Relaxed point defects in SnPt5Y10 (P4/nbm)

Each is one defect in a periodic cell, named by the atoms that it adds and removes. Nearby atoms may have rearranged, and its site needn't be the most stable one. Unless it was free, the lattice is the bulk crystal's, which may come from another functional.

One interstitial H atom (HPt10Sn2Y20, net moment 1.1 μB), relaxed in r2SCAN with the lattice free:
33
Lattice="7.8008 0 0.0001 0 7.8008 0 -0.0002 0 13.1592" pbc="T T T"
Sn 0.002 0.001 0.001
Y 2.651 1.25 1.523
Y 6.566 2.661 1.534
Y 1.24 5.141 1.534
Y 5.154 6.552 1.523
Pt 4.965 1.062 3.374
Pt 1.072 2.831 3.384
Pt 6.733 4.971 3.384
Pt 2.84 6.74 3.374
Y 0.002 0.001 3.495
Y 3.903 3.901 3.474
Y 2.665 1.249 5.231
Y 6.544 2.655 5.245
Y 1.261 5.147 5.245
Y 5.14 6.553 5.231
Pt 0.002 0.001 6.587
H 0.002 3.901 6.579
Pt 3.903 3.901 6.57
Y 5.151 1.238 7.926
Y 1.248 2.642 7.912
Y 6.557 5.16 7.912
Y 2.654 6.564 7.926
Y 0.002 0.001 9.683
Y 3.903 3.901 9.662
Pt 2.841 1.063 9.783
Pt 6.733 2.831 9.773
Pt 1.072 4.971 9.773
Pt 4.964 6.739 9.783
Y 5.152 1.252 11.634
Y 1.242 2.664 11.623
Y 6.563 5.139 11.623
Y 2.653 6.55 11.634
Sn 3.903 3.901 13.156
